Relaxed structures: amorphous SiO2/HfO2 with an oxide layer of 50% Al and 50% Ce

Each slab has the added oxide between SiO2 below and HfO2 above. Learned potentials melted, quenched and relaxed it. DFT then relaxed only its middle, for up to 12 steps.

A slab (Al4Ce4Hf24O110Si24), relaxed in r2SCAN:
166
Lattice="10.5 0 0 0 10.5 0 0 0 29" pbc="T T F"
O 6.755 5.609 5.32
O 3.919 6.022 5.311
O 9.316 6.219 5.328
O 10.026 8.776 5.327
O 8.464 3.611 5.495
O 1.366 6.71 5.493
O 8.96 0.891 5.709
Si 8.218 5.173 5.894
Si 10.4 7.28 5.895
O 2.693 2.35 6.007
Si 5.292 5.45 5.994
O 5.055 3.831 6.061
O 0.951 0.298 6.175
Si 9.948 10.167 6.177
Si 2.692 6.386 6.345
Si 8.991 2.382 6.414
O 4.995 1.237 6.702
Si 4.161 2.634 6.679
O 0.071 2.704 6.686
Si 1.38 1.749 6.773
O 3.12 7.67 7.239
O 5.299 9.043 7.313
O 2.547 5.173 7.438
O 5.401 6.365 7.361
O 8.339 5.241 7.513
O 10.437 7.407 7.525
O 9.418 9.768 7.675
Si 5.199 0.071 7.828
O 8.08 2.36 7.768
Si 4.609 7.704 7.896
O 3.86 3.095 8.201
O 1.715 1.569 8.336
O 6.625 0.3 8.535
Si 9.597 8.398 8.525
O 3.906 0.121 8.806
Si 3.162 4.442 8.766
O 8.208 7.57 8.794
Si 8.342 5.941 8.954
Si 7.296 1.702 9.053
Si 2.66 0.884 9.493
O 4.976 7.64 9.506
O 6.02 2.556 9.585
O 4.358 5.157 9.555
O 6.914 5.627 9.667
O 2.001 4.434 9.902
O 10.307 8.611 9.928
O 9.439 5.438 10.002
Si 5.468 6.145 10.105
O 1.92 10.197 10.228
O 8.277 1.527 10.359
O 3.392 1.974 10.484
O 2.006 6.994 10.613
Si 5 2.101 10.811
Al 2.043 8.684 11.062
O 5.486 0.609 11.225
Si 1.907 5.486 11.171
Si 9.85 8.717 11.491
Si 9.497 5.65 11.627
O 8.619 9.767 11.556
O 5.449 6.335 11.704
Si 8.528 0.889 11.835
O 5.172 3.274 11.918
O 9.258 7.27 11.943
Ce 5.644 9.056 11.887
O 0.498 5.203 11.975
O 3.438 8.809 12.175
O 0.73 8.969 12.246
O 3.028 5.191 12.314
O 8.294 5.156 12.582
O 9.828 1.297 12.666
O 7.354 1.081 12.988
Hf 4.792 4.828 12.999
O 7.05 8.198 13.051
Al 7.765 6.64 13.48
O 5.206 10.089 13.806
Si 6.157 0.864 14.111
Ce 2.569 9.154 14.197
O 6.156 6.148 14.284
O 5.23 2.157 14.404
O 1.574 7.269 14.367
O 0.574 9.798 14.73
Ce 9.576 0.924 14.834
O 3.833 4.406 14.799
O 8.925 6.588 14.844
O 9.939 3.027 14.92
O 3.983 7.287 15.186
O 7.068 0.643 15.452
Hf 2.52 5.776 15.537
Si 5.547 7.039 15.518
O 3.036 0.439 15.587
Hf 10.381 7.962 15.637
Hf 9.346 4.673 15.707
O 8.837 9.265 15.666
Hf 3.931 2.339 15.904
O 7.385 4.211 15.966
O 0.577 5.728 16.036
O 6.13 8.397 16.227
O 2.128 3.076 16.278
Al 7.333 9.672 16.377
O 1.798 8.523 16.65
O 5.662 6.069 16.845
Si 6.314 4.575 17.082
O 9.875 1.222 17.166
O 4.97 3.63 17.266
O 4.596 0.91 17.501
O 2.82 5.891 17.549
Hf 2.879 10.126 17.523
O 9.729 4.039 17.638
O 10.144 7.722 17.629
Hf 0.92 2.669 17.813
O 7.467 10.303 18.043
O 1.68 0.846 18.297
Hf 1.602 7.248 18.326
O 7.029 4.68 18.523
O 3.13 8.505 18.731
Ce 5.684 7.69 18.821
Hf 9.221 0.63 18.948
O 7.672 7.494 18.903
Hf 5.933 0.939 18.996
O 2.137 3.619 19.035
O 7.673 2.077 19.195
Hf 3.944 4.184 19.173
Hf 8.628 3.837 19.292
Al 9.37 7.726 19.328
O 10.176 2.408 19.617
O 0.038 6.349 19.646
O 10.016 9.409 19.627
O 5.022 2.591 19.709
O 4.86 5.925 19.664
O 5.397 9.666 19.678
O 3.784 0.762 21.312
O 9.035 0.768 21.31
O 3.788 4.263 21.313
O 9.038 4.269 21.312
O 3.79 7.768 21.316
O 9.042 7.761 21.313
O 1.06 0.762 21.506
O 6.309 0.764 21.509
O 1.063 4.263 21.508
O 6.313 4.264 21.507
O 1.068 7.762 21.507
O 6.315 7.761 21.509
Hf 5.195 2.514 21.796
Hf 10.445 2.513 21.794
Hf 5.199 6.013 21.797
Hf 10.447 6.014 21.797
Hf 5.196 9.512 21.797
Hf 10.448 9.511 21.793
Hf 2.531 0.761 22.895
Hf 7.78 0.763 22.894
Hf 2.531 4.261 22.897
Hf 7.782 4.263 22.896
Hf 2.534 7.762 22.898
Hf 7.784 7.762 22.897
O 1.382 2.51 23.323
O 3.822 2.512 23.265
O 6.632 2.515 23.324
O 9.072 2.515 23.262
O 1.384 6.013 23.326
O 3.825 6.01 23.266
O 6.635 6.012 23.326
O 9.076 6.013 23.268
O 1.383 9.511 23.322
O 3.825 9.514 23.27
O 6.634 9.511 23.323
O 9.075 9.515 23.261

A slab (Al4Ce4Hf24O110Si24), relaxed in r2SCAN:
166
Lattice="10.5 0 0 0 10.5 0 0 0 29" pbc="T T F"
O 10.09 9.16 5.22
O 9.346 1.275 5.304
O 10.116 6.56 5.289
O 9.196 4.045 5.435
O 2.081 8.043 5.529
Si 0.441 7.893 5.801
O 7.469 5.895 5.97
Si 9.2 10.285 5.996
Si 9.087 5.543 6.081
O 4.703 9.292 6.12
O 7.614 9.796 6.092
Si 9.341 2.633 6.225
O 5.853 1.203 6.286
O 4.55 5.86 6.276
Si 3.198 8.731 6.601
Si 6.062 10.117 6.631
O 5.995 3.833 6.747
Si 6.083 5.442 6.743
O 0.166 2.857 7.127
Si 6.465 2.39 7.229
O 8.076 2.392 7.204
O 2.293 9.936 7.196
O 0.282 7.858 7.443
O 10.027 10.475 7.401
O 1.754 5.787 7.544
Si 3.392 6.002 7.478
O 9.614 5.577 7.657
O 3.493 7.612 7.754
Si 1.002 10.329 8.095
O 6.267 6.156 8.186
O 6.15 9.936 8.248
Si 0.398 6.431 8.253
O 3.85 4.76 8.447
O 1.461 1.271 8.677
O 6.029 2.026 8.747
Si 0.568 2.601 8.669
O 1.431 3.798 9.245
Si 6.404 0.561 9.398
O 9.823 2.121 9.599
Si 2.979 4.043 9.625
O 0.176 9.961 9.569
Si 6.839 6.609 9.697
O 0.375 6.367 9.832
O 7.932 0.346 9.875
O 8.427 7.119 9.899
O 3.66 2.64 10.032
Si 9.575 0.586 10.17
O 5.944 7.774 10.386
O 5.233 0.455 10.558
O 6.632 5.306 10.693
O 2.867 5.135 10.786
Si 9.78 7.001 10.866
Si 4.074 1.504 11.094
O 3.202 8.293 11.346
O 0.309 8.157 11.513
O 2.773 0.702 11.667
O 9.653 0.598 11.768
Si 1.814 8.035 12.117
O 9.345 6.309 12.249
Si 6.213 5.324 12.259
Ce 5.216 8.35 12.322
O 4.639 2.301 12.384
Si 3.029 5.377 12.354
O 4.631 5.766 12.468
O 7.893 9.072 12.639
Al 8.377 0.284 12.872
O 6.999 1.31 12.931
O 6.582 3.933 12.945
O 2.047 6.581 12.85
O 6.835 6.579 13.085
Si 2.868 10.496 13.141
O 2.69 4.069 13.19
Si 5.979 2.453 13.272
O 1.861 9.179 13.335
O 4.405 10.016 13.306
Hf 8.514 7.546 13.612
O 2.414 0.889 14.389
O 9.013 0.409 14.525
O 4.704 7.561 14.666
O 5.386 2.583 14.819
Ce 2.845 2.945 14.931
O 0.757 3.039 14.987
O 10.077 8.227 14.96
O 8.245 2.978 15.309
O 7.574 8.501 15.278
O 3.663 5.224 15.578
Si 4.892 6.318 15.605
Hf 9.862 1.956 15.667
Al 9.061 9.566 15.662
O 6.29 5.446 15.817
Ce 1.63 8.733 15.849
Hf 6.639 3.37 16.235
O 10.498 10.445 16.486
O 2.977 9.956 16.815
Al 7.006 8.527 16.91
O 2.013 7.02 17.083
O 2.56 3.221 17.252
O 4.869 6.731 17.291
O 8.23 9.805 17.344
O 9.929 2.513 17.619
Hf 3.098 5.23 17.558
O 6.688 1.965 17.694
O 7.712 4.431 17.759
Al 6.471 5.707 17.786
O 7.649 7.151 17.761
O 5.603 9.118 17.836
O 5.037 4.255 17.871
O 1.228 5.098 18.385
O 1.059 8.939 18.436
Hf 9.996 10.334 18.544
Hf 2.75 10.343 18.695
Hf 1.106 3.146 18.855
Ce 6.605 0.2 19.045
O 1.187 1.038 18.976
O 4.383 1.057 18.988
Hf 8.348 3.044 19.048
Hf 1.311 7.002 19.196
Hf 4.867 7.615 19.307
O 8.567 1.06 19.363
Hf 4.702 2.967 19.361
O 3.28 6.312 19.355
O 6.283 6.185 19.548
O 9.982 6.46 19.657
Hf 8.218 7.183 19.787
O 9.33 8.952 19.817
O 2.886 3.465 19.945
O 3.266 8.851 19.906
O 9.989 3.584 19.994
O 6.54 3.165 20.057
O 6.528 8.712 20.081
O 1.201 5.129 21.652
O 4.717 5.126 21.654
O 8.206 5.131 21.655
O 1.206 10.381 21.654
O 4.718 10.376 21.659
O 8.218 10.381 21.656
O 1.207 2.605 21.845
O 4.71 2.6 21.843
O 8.207 2.604 21.847
O 1.212 7.856 21.841
O 4.715 7.853 21.846
O 8.213 7.854 21.852
Hf 2.958 3.719 22.133
Hf 6.459 3.723 22.137
Hf 9.956 3.724 22.136
Hf 2.963 8.972 22.138
Hf 6.466 8.971 22.141
Hf 9.963 8.976 22.139
Hf 1.208 1.139 23.237
Hf 4.711 1.138 23.238
Hf 8.21 1.138 23.238
Hf 1.209 6.389 23.232
Hf 4.712 6.385 23.235
Hf 8.212 6.386 23.239
O 2.959 5.096 23.597
O 6.461 5.096 23.611
O 9.957 5.097 23.607
O 2.96 10.347 23.605
O 6.466 10.348 23.61
O 9.963 10.348 23.612
O 2.959 2.288 23.663
O 6.456 2.289 23.667
O 9.958 2.29 23.665
O 2.96 7.536 23.663
O 6.46 7.538 23.668
O 9.966 7.539 23.665

A slab (Al4Ce4Hf24O110Si24), relaxed in r2SCAN:
166
Lattice="10.5 0 0 0 10.5 0 0 0 29" pbc="T T F"
O 8.869 8.301 5.228
O 10.175 5.834 5.349
O 0.759 0.532 5.485
O 0.396 3.266 5.531
O 6.502 7.397 5.475
O 6.655 10.052 5.478
O 6.299 2.237 5.614
O 8.28 4 5.629
O 0.887 8.255 5.79
Si 10.03 7.358 5.916
Si 7.415 8.677 5.872
Si 9.808 4.388 6.024
O 5.803 4.938 6.027
Si 6.811 3.659 6.221
Si 0.844 1.93 6.336
Si 6.358 0.833 6.459
Si 0.954 9.727 6.471
Si 6.037 6.415 6.67
O 2.39 1.992 6.899
O 2.43 9.941 7.139
O 4.859 0.7 7.175
O 4.779 7.23 7.312
O 7.738 0.859 7.358
O 10.222 1.77 7.535
O 9.678 7.114 7.479
O 7.6 8.695 7.515
O 10.159 9.803 7.493
Si 3.263 0.778 7.609
O 9.866 4.404 7.638
O 6.827 3.411 7.817
O 7.197 6.24 7.829
Si 9.21 0.554 8.005
Si 8.287 7.394 8.247
O 2.878 5.903 8.38
O 4.265 3.652 8.636
Si 3.914 7.117 8.655
O 2.912 8.306 9.032
Si 5.861 3.449 9.117
Si 10.349 4.072 9.13
O 3.192 0.763 9.258
O 1.433 4.021 9.251
Si 3.011 4.547 9.262
O 9.158 0.466 9.619
O 8.575 7.687 9.787
O 9.541 2.938 9.907
O 6.494 4.724 9.892
O 0.681 7.089 9.94
O 4.839 6.865 9.951
O 6.078 2.165 10.089
O 9.309 5.306 10.276
Si 1.927 8.075 10.308
O 1.047 1.551 10.389
Si 2.243 0.493 10.572
Si 9.956 1.511 10.584
O 1.427 9.569 10.588
Si 9.732 6.941 10.663
O 3.362 4.915 10.802
Si 7.726 4.851 10.946
Si 4.037 6.338 11.286
O 2.801 7.395 11.502
Si 6.47 2.405 11.685
O 7.771 3.43 11.672
O 7.403 6.061 11.889
O 2.86 0.584 12.066
O 9.652 1.399 12.136
O 9.885 7.399 12.151
O 5.179 3.05 12.355
O 7.062 1.141 12.5
O 4.994 6.238 12.525
Si 8.517 0.889 13.23
Si 6.471 6.239 13.363
O 8.728 9.833 13.391
Al 9.059 8.175 13.486
Al 2.24 0.429 13.668
O 7.574 7.37 13.826
Al 5.183 3.84 13.889
O 6.712 4.723 13.998
O 0.982 9.98 14.347
O 8.767 1.724 14.608
O 3.733 4.539 14.634
O 5.586 6.685 14.784
O 2.443 1.626 14.882
O 9.762 7.693 15.058
O 5.326 2.651 15.184
O 2.7 7.937 15.181
Hf 0.919 8.473 15.74
Hf 3.399 3.042 16.036
Ce 3.875 6.438 15.968
Ce 0.24 1.56 16.059
Ce 7.649 6.751 16.13
O 1.259 3.64 16.155
Ce 7.19 2.899 16.309
O 6.67 8.553 16.48
O 9.263 4.818 17.096
Al 0.534 4.944 17.11
O 6.608 4.988 17.055
O 0.731 9.92 17.085
O 6.795 1.068 17.195
O 1.057 6.722 17.174
O 9.202 1.881 17.341
O 3.639 4.684 17.282
O 4.319 2.13 17.548
Hf 6.463 9.803 17.957
O 1.297 1.709 18.127
O 4.616 6.917 18.137
O 8.131 6.931 18.267
O 4.529 9.952 18.589
O 7.197 3.166 18.694
O 8.318 9.963 18.745
O 1.153 4.744 18.764
Hf 8.25 4.878 18.938
Hf 1.119 10.172 19.045
Hf 4.52 4.949 19.059
O 2.384 8.53 19.246
Hf 8.331 1.571 19.255
Hf 1.145 6.825 19.336
Hf 4.447 1.476 19.356
O 10.42 8.532 19.431
O 9.61 3.323 19.633
Hf 4.381 8.148 19.63
Hf 1.139 2.935 19.655
O 3.385 3.344 19.705
Hf 8.445 8.16 19.73
O 6.393 8.516 19.689
O 6.384 0.891 19.938
O 6.363 5.441 19.941
O 2.719 0.659 20.025
O 10.15 0.749 20.015
O 3.076 6.118 20.002
O 9.759 6.093 20.012
O 1.156 1.976 21.601
O 4.66 1.971 21.6
O 8.164 1.975 21.605
O 1.16 7.227 21.613
O 4.662 7.222 21.61
O 8.167 7.224 21.609
O 1.163 4.699 21.809
O 4.659 4.695 21.799
O 8.165 4.698 21.804
O 1.164 9.946 21.801
O 4.665 9.944 21.795
O 8.168 9.947 21.798
Hf 2.914 0.561 22.08
Hf 6.416 0.562 22.084
Hf 9.915 0.566 22.087
Hf 2.913 5.813 22.096
Hf 6.412 5.812 22.09
Hf 9.914 5.816 22.097
Hf 1.161 3.224 23.191
Hf 4.66 3.224 23.186
Hf 8.162 3.226 23.191
Hf 1.165 8.48 23.196
Hf 4.666 8.478 23.19
Hf 8.167 8.478 23.191
O 2.91 1.931 23.552
O 6.411 1.931 23.557
O 9.912 1.933 23.561
O 2.914 4.372 23.623
O 6.409 4.372 23.613
O 9.911 4.375 23.623
O 2.914 7.185 23.567
O 6.417 7.182 23.561
O 9.914 7.186 23.571
O 2.917 9.627 23.614
O 6.415 9.624 23.612
O 9.915 9.629 23.619

A slab (Al4Ce4Hf24O110Si24), relaxed in r2SCAN:
166
Lattice="10.5 0 0 0 10.5 0 0 0 29" pbc="T T F"
O 4.819 0.511 5.317
O 2.461 5.691 5.48
O 5.513 8.206 5.468
O 2.208 0.648 5.645
O 7.657 6.452 5.622
O 1.726 8.403 5.583
O 7.354 10.024 5.584
O 10.147 10.12 5.557
O 3.628 3.132 5.671
O 5.112 5.533 5.657
O 10.402 6.494 5.851
Si 5.764 9.775 5.912
Si 3.611 1.467 5.993
Si 3.704 4.766 6.083
Si 6.106 6.777 6.06
Si 1.471 6.856 6.118
Si 1.202 9.896 6.063
Si 8.765 9.824 6.401
Si 8.962 6.721 6.592
O 8.879 8.307 6.997
O 5.441 9.821 7.519
O 8.666 0.412 7.591
O 3.866 1.414 7.594
O 8.414 3.063 7.739
O 3.632 4.993 7.704
O 1.766 6.825 7.727
O 6.324 6.992 7.666
O 1.096 9.805 7.667
O 8.94 5.704 7.872
Si 5.03 0.634 8.41
Si 7.987 1.631 8.388
O 6.371 1.542 8.461
Si 3.048 6.274 8.548
Si 8.961 4.293 8.669
O 4.09 7.516 8.747
O 0.04 3.918 9.029
Si 5.711 7.524 9.011
Si 0.559 10.142 9.199
O 6.808 8.687 9.407
O 0.732 1.298 9.549
O 9.623 9.308 9.519
O 4.47 0.096 9.807
O 8.529 1.355 9.913
O 8.023 4.568 9.966
O 2.665 5.915 10.044
O 5.952 6.351 10.106
Si 0.627 2.868 10.182
Si 8.262 8.643 10.173
O 1.58 9.45 10.242
O 2.024 3.554 10.738
Si 7.354 5.83 10.739
O 8.406 7.1 10.72
Si 2.587 4.968 11.332
Si 8.099 0.751 11.367
O 7.908 9.615 11.431
Ce 3.153 10.122 11.443
O 10.219 2.887 11.498
O 6.759 1.562 11.667
O 3.538 1.55 11.963
O 4.084 4.766 11.981
O 6.836 5.309 12.179
O 1.687 5.854 12.379
O 9.132 0.736 12.635
O 5.096 9.973 12.706
Hf 5.266 1.609 12.861
Si 5.423 4.904 12.905
Al 10.149 2.102 13.02
O 0.212 8.2 13.149
Si 0.698 6.653 13.424
O 5.731 3.437 13.548
O 9.826 5.8 13.481
O 1.131 1.502 13.652
O 2.872 10.018 14.047
O 9.099 2.986 14.139
O 5.205 6.002 14.075
Ce 9.088 9.186 14.216
O 6.328 0.917 14.554
Al 9.252 4.664 14.585
Si 2.195 0.863 14.667
Ce 5.01 9.405 14.74
O 3.541 1.905 14.829
O 7.115 8.065 14.795
O 1.417 6.634 14.892
O 7.673 4.859 15.271
Ce 7.321 2.485 15.482
O 2.636 4.226 15.52
O 9.087 0.41 15.618
Hf 6.407 6.382 15.581
Si 3.707 3.133 15.903
Al 1.41 5.289 15.942
O 9.793 8.134 15.912
O 10.294 4.554 16.022
O 1.477 0.637 16.094
O 5.202 3.829 16.081
O 4.849 7.612 16.285
O 4.571 10.482 16.417
Hf 10.29 0.816 17.189
O 8.814 2.532 17.233
O 2.413 8.194 17.365
O 3.553 2.733 17.485
Hf 0.316 7.723 17.492
Al 10.07 3.822 17.639
O 6.579 5.694 17.639
Si 3.946 7.693 17.608
O 1.169 5.769 17.663
O 6.891 9.526 17.757
O 6.268 2.224 17.894
O 0.77 2.545 17.871
O 0.457 9.587 18.123
Hf 5.32 0.223 18.204
Hf 5.183 4.15 18.188
O 3.969 6.152 18.194
O 9.109 7.48 18.69
O 4.316 8.817 18.743
O 8.998 0.625 18.945
O 9.035 4.343 18.96
O 3.614 0.693 19.19
Hf 7.849 2.286 19.204
Hf 2.369 2.394 19.227
Hf 7.768 5.951 19.268
Hf 8.003 9.27 19.286
Hf 2.302 9.539 19.257
Hf 2.358 5.675 19.384
O 3.721 4.061 19.557
O 6.556 4.128 19.743
O 6.623 0.602 19.846
O 1.268 0.716 19.838
O 1.225 4.11 19.831
O 1.499 7.594 19.753
O 6.781 7.65 19.854
O 2.512 2.381 21.422
O 7.764 2.381 21.439
O 2.507 5.88 21.421
O 7.759 5.885 21.439
O 2.513 9.394 21.423
O 7.768 9.391 21.44
O 5.238 2.383 21.632
O 10.482 2.381 21.626
O 5.234 5.885 21.625
O 10.479 5.88 21.622
O 5.239 9.386 21.631
O 10.485 9.383 21.627
Hf 1.099 0.633 21.908
Hf 6.354 0.634 21.925
Hf 1.095 4.131 21.905
Hf 6.349 4.134 21.922
Hf 1.094 7.632 21.904
Hf 6.349 7.634 21.922
Hf 3.759 2.383 23.012
Hf 9.016 2.379 23.022
Hf 3.757 5.883 23.01
Hf 9.013 5.879 23.021
Hf 3.761 9.386 23.01
Hf 9.018 9.381 23.023
O 2.468 0.638 23.383
O 4.908 0.633 23.444
O 7.722 0.633 23.401
O 10.165 0.63 23.443
O 2.465 4.134 23.379
O 4.904 4.136 23.44
O 7.718 4.132 23.395
O 10.161 4.13 23.44
O 2.465 7.635 23.373
O 4.904 7.633 23.441
O 7.719 7.634 23.396
O 10.161 7.627 23.438

A slab (Al4Ce4Hf24O110Si24), relaxed in r2SCAN:
166
Lattice="10.5 0 0 0 10.5 0 0 0 29" pbc="T T F"
O 3.032 5.545 5.307
O 1.016 7.548 5.341
O 3.666 2.724 5.383
O 10.329 9.98 5.532
O 8.821 7.913 5.608
O 6.169 8.656 5.731
O 4.324 0.111 5.768
O 1.853 0.997 5.914
O 9.912 2.078 6.028
O 6.963 6.157 5.971
Si 2.386 6.914 5.988
O 3.54 8.05 5.969
Si 10.304 8.427 6.01
Si 3.625 4.202 6.073
Si 3.38 1.358 6.235
Si 7.364 7.682 6.275
Si 4.714 9.126 6.313
Si 0.332 0.782 6.35
O 5.187 4.408 6.44
O 7.902 3.769 6.46
O 10.488 4.592 6.752
Si 6.7 4.818 6.817
Si 9.413 3.357 6.895
O 2.556 3.998 7.296
O 1.871 6.428 7.472
O 10.494 8.426 7.64
Si 1.29 4.928 7.708
O 3.558 1.579 7.842
O 7.48 7.823 7.875
O 4.841 9.188 7.914
O 0.295 0.471 7.954
O 6.757 5.049 8.429
O 9.469 2.91 8.456
Si 10.331 9.633 8.729
O 4.723 3.605 9.056
O 0.76 4.659 9.206
O 8.803 9.667 9.218
Si 4.11 2.145 9.263
Si 7.696 8.478 9.305
Si 4.981 9.747 9.389
O 5.074 0.855 9.698
Si 5.902 4.518 9.738
Si 10.292 3.459 9.775
O 0.922 9.31 9.895
O 6.338 9.107 9.954
O 8.142 7.246 10.22
O 3.731 9.214 10.267
O 3.254 2.299 10.646
O 0.766 2.429 10.571
O 5.232 5.688 10.621
O 6.687 3.428 10.673
O 9.183 3.872 10.869
Si 2.164 9.046 10.892
O 8.368 1.323 11.304
Si 8.007 2.933 11.494
O 2.274 7.561 11.492
Si 1.975 2.978 11.56
Si 8.313 7.508 11.804
O 1.797 4.517 11.903
O 8.22 9.135 11.921
O 2.256 10.194 12.009
O 9.611 6.751 12.274
Ce 4.441 6.882 12.313
Si 7.965 0.156 12.401
Ce 4.162 0.496 12.429
O 7.022 6.799 12.557
O 6.449 0.583 12.819
O 2.331 2.152 12.922
O 7.849 3.136 13.085
Ce 1.002 6.489 13.175
O 4.637 9.061 13.409
O 8.953 0.254 13.746
O 3.172 6.286 13.658
O 0.39 8.642 13.876
Si 7.111 6.679 14.206
O 5.548 6.403 14.542
O 3.654 0.692 14.602
Al 2.112 1.658 14.611
O 7.676 8.084 14.644
Si 10.234 9.915 14.57
O 8.005 5.485 14.776
O 0.734 0.639 14.868
Ce 7.717 2.115 14.96
O 0.182 5.764 14.999
Hf 4.709 9.71 15.403
O 6.548 10.486 15.609
Si 9.321 5.361 15.738
O 2.44 2.895 15.757
O 6.173 2.99 15.822
O 9.333 3.701 15.944
O 3.475 8.051 15.98
Al 7.578 9.106 16.03
O 9.403 9.456 15.975
Al 4.743 6.762 16.061
O 5.902 8.126 16.605
O 9.108 6.416 17.04
O 4.622 5.412 17.181
O 7.969 1.729 17.42
O 4.091 10.279 17.403
O 0.717 1.905 17.595
Hf 2.352 3.137 17.633
O 0.935 9.736 17.628
O 0.756 4.445 17.695
Hf 6.245 3.076 17.844
Hf 2.712 8.721 17.788
Hf 9.596 3.095 17.939
O 7.842 4.303 17.879
Hf 9.912 8.374 17.857
O 7.802 9.122 17.865
O 4.309 2.58 17.981
O 1.285 7.28 18.042
Al 5.985 8.403 18.392
O 4.198 7.711 18.7
Hf 7.881 0.414 19.098
Hf 4.567 5.774 19.136
O 6.449 6.901 19.133
Hf 0.823 0.597 19.162
Hf 4.275 0.838 19.172
Hf 0.801 5.725 19.18
Hf 8.055 5.786 19.155
O 6.227 1.626 19.283
O 9.507 1.654 19.445
O 2.474 1.812 19.373
O 9.628 7.017 19.432
O 2.702 4.825 19.452
O 9.681 9.647 19.542
O 6.025 4.409 19.596
O 9.674 4.407 19.648
O 6.015 9.698 19.591
O 2.642 9.77 19.615
O 0.876 0.368 21.277
O 4.383 0.37 21.272
O 7.886 0.364 21.281
O 0.873 5.616 21.277
O 4.382 5.615 21.273
O 7.878 5.615 21.277
O 0.877 3.091 21.466
O 4.38 3.094 21.466
O 7.877 3.087 21.466
O 0.881 8.344 21.469
O 4.385 8.345 21.457
O 7.887 8.34 21.469
Hf 2.627 4.212 21.759
Hf 6.131 4.212 21.761
Hf 9.626 4.21 21.759
Hf 2.634 9.463 21.755
Hf 6.137 9.463 21.755
Hf 9.634 9.463 21.766
Hf 0.879 1.627 22.858
Hf 4.381 1.628 22.856
Hf 7.879 1.626 22.862
Hf 0.878 6.877 22.858
Hf 4.381 6.88 22.851
Hf 7.88 6.875 22.859
O 2.635 0.339 23.223
O 6.131 0.339 23.225
O 9.634 0.338 23.238
O 2.629 5.591 23.223
O 6.131 5.59 23.229
O 9.628 5.586 23.229
O 2.628 2.78 23.286
O 6.129 2.78 23.29
O 9.627 2.779 23.287
O 2.634 8.03 23.28
O 6.129 8.031 23.281
O 9.631 8.028 23.294
